Relaxed crystal structures

SnBiPS (Pmn21), relaxed in r2SCAN+rVV10:
{"group": "Pmn2_1", "cell": {"a": 4.025, "b": 11.757, "c": 4.392}, "sites": [["Sn", "2a", 0, 0.1234, 0.1], ["S", "2a", 0, 0.9046, -0.0133], ["Bi", "2a", 0, 0.6169, 0.3847], ["P", "2a", 0, 0.3932, 0.2974]]}

Sn4PS2Cl (C2), relaxed in r2SCAN+rVV10:
{"group": "C2", "cell": {"a": 8.285, "b": 8.57, "c": 11.494, "beta": 89.43}, "sites": [["Sn", "4c", 0.1398, 0.0238, 0.1204], ["Sn", "4c", 0.6014, 0.05, 0.1265], ["Sn", "4c", 0.3596, 0.2993, 0.3563], ["Sn", "4c", 0.8147, 0.2645, 0.4131], ["P", "4c", 0.3591, 0.2447, 0.1416], ["Cl", "4c", 0.8843, 0.2726, 0.1462], ["S", "4c", 0.1071, -0.0191, 0.3489], ["S", "4c", 0.6372, 0.0281, 0.3479]]}

SnS (C2), relaxed in r2SCAN+rVV10:
{"group": "C2", "cell": {"a": 8.302, "b": 8.293, "c": 11.578, "beta": 89.84}, "sites": [["Sn", "4c", 0.1247, 0.0406, 0.1237], ["Sn", "4c", 0.6041, 0.0238, 0.1269], ["Sn", "4c", 0.3724, 0.2932, 0.3735], ["Sn", "4c", 0.8543, 0.2742, 0.3762], ["S", "4c", 0.3687, 0.2459, 0.1542], ["S", "4c", 0.9017, 0.2778, 0.1534], ["S", "4c", 0.1175, -0.0047, 0.3464], ["S", "4c", 0.6501, 0.028, 0.3463]]}

Ge5P12S5 (Pm), relaxed in r2SCAN+rVV10:
{"group": "Pm", "cell": {"a": 4.425, "b": 19.349, "c": 10.961, "beta": 90}, "sites": [["Ge", "1a", 0.135, 0, 0.117], ["Ge", "2c", 0.1231, 0.202, 0.1175], ["Ge", "2c", 0.1073, 0.4013, 0.1187], ["Ge", "2c", 0.6315, 0.1012, 0.8851], ["Ge", "2c", 0.6139, 0.302, 0.884], ["Ge", "1b", 0.605, 0.5, 0.8832], ["S", "1a", -0.0117, 0, 0.908], ["S", "2c", -0.0219, 0.2026, 0.9074], ["S", "2c", -0.0356, 0.4016, 0.9068], ["S", "2c", 0.4854, 0.1016, 0.0944], ["S", "2c", 0.4702, 0.3026, 0.0951], ["S", "1b", 0.4624, 0.5, 0.0954], ["P", "1a", -0.0821, 0, 0.5969], ["P", "2c", -0.0738, 0.1666, 0.5974], ["P", "2c", -0.0581, 0.3331, 0.5983], ["P", "1b", -0.0508, 0.5, 0.5987], ["P", "1a", 0.7533, 0, 0.4026], ["P", "2c", 0.7617, 0.1653, 0.4031], ["P", "2c", 0.7766, 0.332, 0.4041], ["P", "1b", 0.7834, 0.5, 0.4044], ["P", "2c", 0.2556, 0.0826, 0.5995], ["P", "2c", 0.2694, 0.2485, 0.5985], ["P", "2c", 0.2816, 0.4159, 0.5979], ["P", "2c", 0.4202, 0.0833, 0.4052], ["P", "2c", 0.4342, 0.2498, 0.4043], ["P", "2c", 0.4473, 0.4165, 0.4035]]}

Sn5P12S5 (Pm), relaxed in r2SCAN+rVV10:
{"group": "Pm", "cell": {"a": 4.473, "b": 19.726, "c": 11.317, "beta": 90}, "sites": [["Sn", "1a", 0.105, 0, 0.128], ["Sn", "2c", 0.0904, 0.2009, 0.1282], ["Sn", "2c", 0.0695, 0.4007, 0.1293], ["Sn", "2c", 0.6009, 0.1005, 0.8738], ["Sn", "2c", 0.5785, 0.3011, 0.873], ["Sn", "1b", 0.5663, 0.5, 0.8722], ["S", "1a", 0.9954, 0, 0.9031], ["S", "2c", 0.9827, 0.2021, 0.9025], ["S", "2c", 0.9653, 0.4013, 0.9022], ["S", "2c", 0.4917, 0.1013, 0.0989], ["S", "2c", 0.4726, 0.3021, 0.0995], ["S", "1b", 0.4626, 0.5, 0.0996], ["P", "1a", 0.8767, 0, 0.594], ["P", "2c", 0.8885, 0.1669, 0.5943], ["P", "2c", 0.9115, 0.3334, 0.5949], ["P", "1b", 0.9225, 0.5, 0.5951], ["P", "1a", 0.707, 0, 0.4067], ["P", "2c", 0.7187, 0.1651, 0.407], ["P", "2c", 0.7411, 0.3317, 0.4076], ["P", "1b", 0.7516, 0.5, 0.4077], ["P", "2c", 0.2101, 0.0824, 0.595], ["P", "2c", 0.2301, 0.2481, 0.5944], ["P", "2c", 0.2488, 0.4158, 0.5941], ["P", "2c", 0.3799, 0.0835, 0.4077], ["P", "2c", 0.4002, 0.2502, 0.4071], ["P", "2c", 0.4196, 0.4167, 0.4067]]}

Ge5P12Se5 (Pm), relaxed in r2SCAN+rVV10:
{"group": "Pm", "cell": {"a": 4.468, "b": 19.592, "c": 11.182, "beta": 89.99}, "sites": [["Ge", "1a", 0.115, 0, 0.112], ["Ge", "2c", 0.1098, 0.2014, 0.1131], ["Ge", "2c", 0.1018, 0.4008, 0.1145], ["Ge", "2c", 0.6137, 0.1008, 0.8777], ["Ge", "2c", 0.6055, 0.3013, 0.876], ["Ge", "1b", 0.6006, 0.5, 0.8752], ["Se", "1a", 0.9962, 0, 0.8909], ["Se", "2c", 0.9912, 0.2014, 0.8914], ["Se", "2c", 0.9836, 0.4009, 0.8918], ["Se", "2c", 0.4947, 0.1008, 0.099], ["Se", "2c", 0.4868, 0.3014, 0.0983], ["Se", "1b", 0.4822, 0.5, 0.0981], ["P", "1a", 0.9328, 0, 0.5873], ["P", "2c", 0.9393, 0.1664, 0.5881], ["P", "2c", 0.9519, 0.333, 0.5896], ["P", "1b", 0.9578, 0.5, 0.5903], ["P", "1a", 0.764, 0, 0.3974], ["P", "2c", 0.7709, 0.1654, 0.3984], ["P", "2c", 0.7829, 0.3321, 0.3999], ["P", "1b", 0.7881, 0.5, 0.4006], ["P", "2c", 0.2658, 0.0826, 0.5924], ["P", "2c", 0.2771, 0.2486, 0.5908], ["P", "2c", 0.2867, 0.416, 0.5895], ["P", "2c", 0.4346, 0.0832, 0.4026], ["P", "2c", 0.4458, 0.2496, 0.4011], ["P", "2c", 0.4564, 0.4164, 0.3998]]}

Ge5P12Se5 (Pm), relaxed in vdW-DF-cx:
{"group": "Pm", "cell": {"a": 4.135, "b": 19.885, "c": 10.888, "beta": 90}, "sites": [["Ge", "1a", 0.105, 0, 0.112], ["Ge", "2c", 0.1128, 0.1994, 0.111], ["Ge", "2c", 0.1276, 0.4, 0.1125], ["Ge", "2c", 0.6068, 0.0994, 0.8739], ["Ge", "2c", 0.6212, 0.2997, 0.8742], ["Ge", "1b", 0.6305, 0.5, 0.8723], ["Se", "1a", 0.0273, 0, 0.8718], ["Se", "2c", 1.0329, 0.1987, 0.8741], ["Se", "2c", 1.0444, 0.3993, 0.879], ["Se", "2c", 0.5287, 0.0992, 0.1131], ["Se", "2c", 0.5387, 0.2988, 0.1089], ["Se", "1b", 0.5464, 0.5, 0.1054], ["P", "1a", 1.1725, 0, 0.5905], ["P", "2c", 1.1697, 0.1656, 0.5894], ["P", "2c", 1.1645, 0.3322, 0.5896], ["P", "1b", 1.1618, 0.5, 0.5903], ["P", "1a", 1.0358, 0, 0.3845], ["P", "2c", 1.0317, 0.1661, 0.3863], ["P", "2c", 1.0247, 0.3327, 0.3888], ["P", "1b", 1.0216, 0.5, 0.3897], ["P", "2c", 0.5347, 0.0831, 0.6004], ["P", "2c", 0.528, 0.2493, 0.5978], ["P", "2c", 0.5223, 0.4163, 0.596], ["P", "2c", 0.6717, 0.0827, 0.3953], ["P", "2c", 0.6671, 0.2487, 0.3963], ["P", "2c", 0.6626, 0.416, 0.3954]]}

Ge5P6Se5 (Pm), relaxed in r2SCAN+rVV10:
{"group": "Pm", "cell": {"a": 4.435, "b": 19.514, "c": 16.908, "beta": 82.37}, "sites": [["Ge", "1a", 0.113, 0, 0.245], ["Ge", "2c", 0.118, 0.2001, 0.2448], ["Ge", "2c", 0.1274, 0.4002, 0.2455], ["Ge", "2c", 0.6926, 0.1002, 0.0889], ["Ge", "2c", 0.6997, 0.3004, 0.0893], ["Ge", "1b", 0.7046, 0.5, 0.0893], ["Ge", "1a", -0.2204, 0, 0.9097], ["Ge", "2c", -0.216, 0.2003, 0.9096], ["Ge", "2c", -0.2082, 0.4003, 0.9096], ["Ge", "2c", 0.3606, 0.1, 0.7536], ["Ge", "2c", 0.3693, 0.3003, 0.7537], ["Ge", "1b", 0.376, 0.5, 0.7532], ["Se", "1a", 0.072, 0, 0.0965], ["Se", "2c", 0.0766, 0.1998, 0.0967], ["Se", "2c", 0.0843, 0.3999, 0.0978], ["Se", "2c", 0.5021, 0.0998, 0.2376], ["Se", "2c", 0.5104, 0.2997, 0.2375], ["Se", "1b", 0.5166, 0.5, 0.2372], ["Se", "1a", -0.2604, 0, 0.761], ["Se", "2c", -0.2557, 0.1997, 0.7611], ["Se", "2c", -0.2469, 0.3998, 0.7616], ["Se", "2c", 0.1693, 0.0999, 0.902], ["Se", "2c", 0.1775, 0.2998, 0.9015], ["Se", "1b", 0.1831, 0.5, 0.9007], ["P", "1a", 0.1431, 0, 0.5632], ["P", "2c", 0.1352, 0.1658, 0.5629], ["P", "2c", 0.1202, 0.3324, 0.5626], ["P", "1b", 0.1131, 0.5, 0.5624], ["P", "1a", 0.0417, 0, 0.4353], ["P", "2c", 0.0334, 0.1671, 0.4355], ["P", "2c", 0.0178, 0.3336, 0.4356], ["P", "1b", 0.0105, 0.5, 0.4354], ["P", "2c", 0.4748, 0.0836, 0.563], ["P", "2c", 0.4609, 0.2504, 0.5631], ["P", "2c", 0.4476, 0.4168, 0.5635], ["P", "2c", 0.7057, 0.0829, 0.4353], ["P", "2c", 0.6917, 0.249, 0.436], ["P", "2c", 0.6786, 0.4162, 0.4365]]}

Ge5P12Te5 (Pm), relaxed in r2SCAN+rVV10:
{"group": "Pm", "cell": {"a": 4.56, "b": 19.979, "c": 11.48, "beta": 90}, "sites": [["Ge", "1a", 0.078, 0, 0.109], ["Ge", "2c", 0.0814, 0.2001, 0.1068], ["Ge", "2c", 0.0882, 0.4002, 0.1049], ["Ge", "2c", 0.5789, 0.1, 0.8746], ["Ge", "2c", 0.5851, 0.3002, 0.8774], ["Ge", "1b", 0.5895, 0.5, 0.8782], ["Te", "1a", 0.99, 0, 0.8715], ["Te", "2c", 0.9945, 0.2001, 0.8703], ["Te", "2c", 0.0024, 0.4001, 0.8698], ["Te", "2c", 0.4912, 0.1001, 0.1118], ["Te", "2c", 0.4987, 0.3001, 0.113], ["Te", "1b", 0.5038, 0.5, 0.1131], ["P", "1a", 0.2968, 0, 0.5823], ["P", "2c", 0.2868, 0.1655, 0.5821], ["P", "2c", 0.2679, 0.3322, 0.5824], ["P", "1b", 0.2589, 0.5, 0.5828], ["P", "1a", 0.1194, 0, 0.397], ["P", "2c", 0.1091, 0.1673, 0.3976], ["P", "2c", 0.09, 0.3338, 0.3987], ["P", "1b", 0.0812, 0.5, 0.3991], ["P", "2c", 0.6166, 0.0837, 0.5856], ["P", "2c", 0.5993, 0.2506, 0.5846], ["P", "2c", 0.5834, 0.4169, 0.5839], ["P", "2c", 0.7941, 0.0827, 0.4006], ["P", "2c", 0.7772, 0.2487, 0.4008], ["P", "2c", 0.7613, 0.416, 0.4003]]}

Ge7P16Se7 (Pm), relaxed in r2SCAN+rVV10:
{"group": "Pm", "cell": {"a": 4.508, "b": 26.381, "c": 11.111, "beta": 90}, "sites": [["Ge", "1a", 0.097, 0, 0.1165], ["Ge", "2c", 0.1032, 0.143, 0.1157], ["Ge", "2c", 0.1196, 0.2864, 0.1151], ["Ge", "2c", 0.1343, 0.429, 0.116], ["Ge", "2c", 0.5986, 0.0715, 0.88], ["Ge", "2c", 0.6106, 0.2147, 0.881], ["Ge", "2c", 0.6281, 0.3579, 0.8807], ["Ge", "1b", 0.6364, 0.5, 0.88], ["Se", "1a", 0.9788, 0, 0.8902], ["Se", "2c", 0.9853, 0.1426, 0.89], ["Se", "2c", 0.0022, 0.2855, 0.8907], ["Se", "2c", 0.0173, 0.4285, 0.8923], ["Se", "2c", 0.4804, 0.0712, 0.1062], ["Se", "2c", 0.493, 0.214, 0.1061], ["Se", "2c", 0.511, 0.357, 0.1046], ["Se", "1b", 0.5196, 0.5, 0.1035], ["P", "1a", 0.3141, 0, 0.5942], ["P", "2c", 0.3055, 0.1244, 0.5938], ["P", "2c", 0.2862, 0.249, 0.5932], ["P", "2c", 0.2691, 0.3742, 0.5928], ["P", "1b", 0.2628, 0.5, 0.5926], ["P", "1a", 0.1413, 0, 0.4026], ["P", "2c", 0.133, 0.1255, 0.4026], ["P", "2c", 0.1137, 0.2504, 0.4026], ["P", "2c", 0.0961, 0.3751, 0.4024], ["P", "1b", 0.0895, 0.5, 0.4023], ["P", "2c", 0.6392, 0.0628, 0.5938], ["P", "2c", 0.6241, 0.188, 0.5936], ["P", "2c", 0.604, 0.3127, 0.5936], ["P", "2c", 0.5913, 0.4375, 0.5938], ["P", "2c", 0.8118, 0.0622, 0.4022], ["P", "2c", 0.7964, 0.1866, 0.4028], ["P", "2c", 0.7766, 0.3115, 0.4032], ["P", "2c", 0.7643, 0.4371, 0.4034]]}

Ge3P7Se3 (P21), relaxed in r2SCAN+rVV10:
{"group": "P2_1", "cell": {"a": 22.981, "b": 4.478, "c": 11.123, "beta": 90}, "sites": [["Ge", "2a", 0.0417, 0.102, 0.1174], ["Ge", "2a", 0.2087, 0.1127, 0.1165], ["Ge", "2a", 0.3756, 0.1297, 0.1169], ["Ge", "2a", 0.5414, 0.1346, 0.1173], ["Ge", "2a", 0.7077, 0.1215, 0.1164], ["Ge", "2a", 0.8749, 0.1057, 0.1169], ["Se", "2a", 0.1247, 0.4885, 0.1083], ["Se", "2a", 0.2914, 0.5048, 0.1073], ["Se", "2a", 0.4583, 0.5182, 0.1056], ["Se", "2a", 0.6252, 0.5131, 0.1063], ["Se", "2a", 0.792, 0.4957, 0.108], ["Se", "2a", 0.9584, 0.4846, 0.1082], ["P", "2a", 0.0359, 0.1375, 0.4041], ["P", "2a", 0.1791, 0.1253, 0.4043], ["P", "2a", 0.3217, 0.1072, 0.4042], ["P", "2a", 0.4643, 0.0969, 0.404], ["P", "2a", 0.607, 0.1005, 0.4041], ["P", "2a", 0.7496, 0.1161, 0.4043], ["P", "2a", 0.8925, 0.1331, 0.4042], ["P", "2a", 0.1066, 0.8032, 0.4042], ["P", "2a", 0.249, 0.7862, 0.4049], ["P", "2a", 0.3922, 0.7711, 0.4053], ["P", "2a", 0.536, 0.7677, 0.4054], ["P", "2a", 0.6795, 0.7776, 0.4052], ["P", "2a", 0.8223, 0.7954, 0.4046], ["P", "2a", 0.9645, 0.8077, 0.404]]}

Ge5P12Se5 (P21/m), relaxed in r2SCAN+rVV10:
{"group": "P2_1/m", "cell": {"a": 54.207, "b": 3.419, "c": 5.679, "beta": 90.94}, "sites": [["Ge", "2e", 0.0449, 0.25, 0.1628], ["Ge", "2e", 0.1347, 0.75, 0.8653], ["Ge", "2e", 0.2245, 0.25, 0.1907], ["Ge", "2e", 0.3142, 0.75, 0.8926], ["Ge", "2e", 0.4041, 0.25, 0.2141], ["Se", "2e", 0.0449, 0.75, 0.4446], ["Se", "2e", 0.1347, 0.25, 0.5835], ["Se", "2e", 0.2245, 0.75, 0.4725], ["Se", "2e", 0.3142, 0.25, 0.6108], ["Se", "2e", 0.4046, 0.75, 0.4957], ["P", "2e", 0.0095, 0.25, 0.9049], ["P", "2e", 0.0803, 0.25, 0.916], ["P", "2e", 0.0993, 0.75, 0.1122], ["P", "2e", 0.1701, 0.75, 0.1232], ["P", "2e", 0.1891, 0.25, 0.9329], ["P", "2e", 0.2598, 0.25, 0.9437], ["P", "2e", 0.2788, 0.75, 0.1398], ["P", "2e", 0.3497, 0.75, 0.1493], ["P", "2e", 0.3686, 0.25, 0.9579], ["P", "2e", 0.4393, 0.25, 0.9701], ["P", "2e", 0.4589, 0.75, 0.1631], ["P", "2e", 0.49, 0.75, 0.9042]]}

Sn5P12S5 (Pm), relaxed in r2SCAN+rVV10:
{"group": "Pm", "cell": {"a": 4.43, "b": 19.758, "c": 11.552, "beta": 97.61}, "sites": [["Sn", "1a", 0.105, 0, 0.1245], ["Sn", "2c", 0.1026, 0.2034, 0.1195], ["Sn", "2c", 0.1013, 0.4019, 0.1114], ["Sn", "2c", 0.5146, 0.1001, 0.873], ["Sn", "2c", 0.5217, 0.3001, 0.8612], ["Sn", "1b", 0.5278, 0.5, 0.8541], ["S", "1a", 0.9175, 0, 0.9012], ["S", "2c", -0.0793, 0.1995, 0.8953], ["S", "2c", -0.0727, 0.3996, 0.8863], ["S", "2c", 0.4873, 0.1017, 0.0959], ["S", "2c", 0.4876, 0.3023, 0.0836], ["S", "1b", 0.4878, 0.5, 0.076], ["P", "1a", 0.1595, 0, 0.5999], ["P", "2c", 0.1542, 0.1684, 0.5889], ["P", "2c", 0.1459, 0.3345, 0.5703], ["P", "1b", 0.1429, 0.5, 0.5628], ["P", "1a", -0.0723, 0, 0.4134], ["P", "2c", -0.076, 0.1637, 0.4027], ["P", "2c", -0.0817, 0.3306, 0.3843], ["P", "1b", -0.0837, 0.5, 0.3767], ["P", "2c", 0.4883, 0.0843, 0.5917], ["P", "2c", 0.4829, 0.2515, 0.5766], ["P", "2c", 0.4775, 0.4172, 0.565], ["P", "2c", 0.5894, 0.0816, 0.4055], ["P", "2c", 0.588, 0.2468, 0.391], ["P", "2c", 0.5863, 0.4152, 0.3796]]}

Sn5P12S5 (P21), relaxed in r2SCAN+rVV10:
{"group": "P2_1", "cell": {"a": 19.756, "b": 4.441, "c": 11.472, "beta": 100.12}, "sites": [["Sn", "2a", 0.0649, 0.075, 0.1244], ["Sn", "2a", 0.2611, 0.0746, 0.1144], ["Sn", "2a", 0.4601, 0.0797, 0.1246], ["Sn", "2a", 0.6628, 0.085, 0.1391], ["Sn", "2a", 0.8667, 0.0813, 0.1396], ["S", "2a", 0.1594, 0.4692, 0.0863], ["S", "2a", 0.3571, 0.4715, 0.0865], ["S", "2a", 0.5583, 0.4744, 0.1025], ["S", "2a", 0.7624, 0.4729, 0.1135], ["S", "2a", 0.9631, 0.4706, 0.103], ["P", "2a", 0.027, 0.8118, 0.3985], ["P", "2a", 0.1948, 0.8119, 0.3771], ["P", "2a", 0.3667, 0.8114, 0.3858], ["P", "2a", 0.5368, 0.8106, 0.4144], ["P", "2a", 0.7028, 0.8103, 0.4365], ["P", "2a", 0.8649, 0.8108, 0.4291], ["P", "2a", 0.1099, 0.4829, 0.3834], ["P", "2a", 0.2804, 0.483, 0.3759], ["P", "2a", 0.452, 0.4796, 0.3978], ["P", "2a", 0.6201, 0.4763, 0.4261], ["P", "2a", 0.784, 0.4752, 0.4345], ["P", "2a", 0.9455, 0.4782, 0.4137]]}
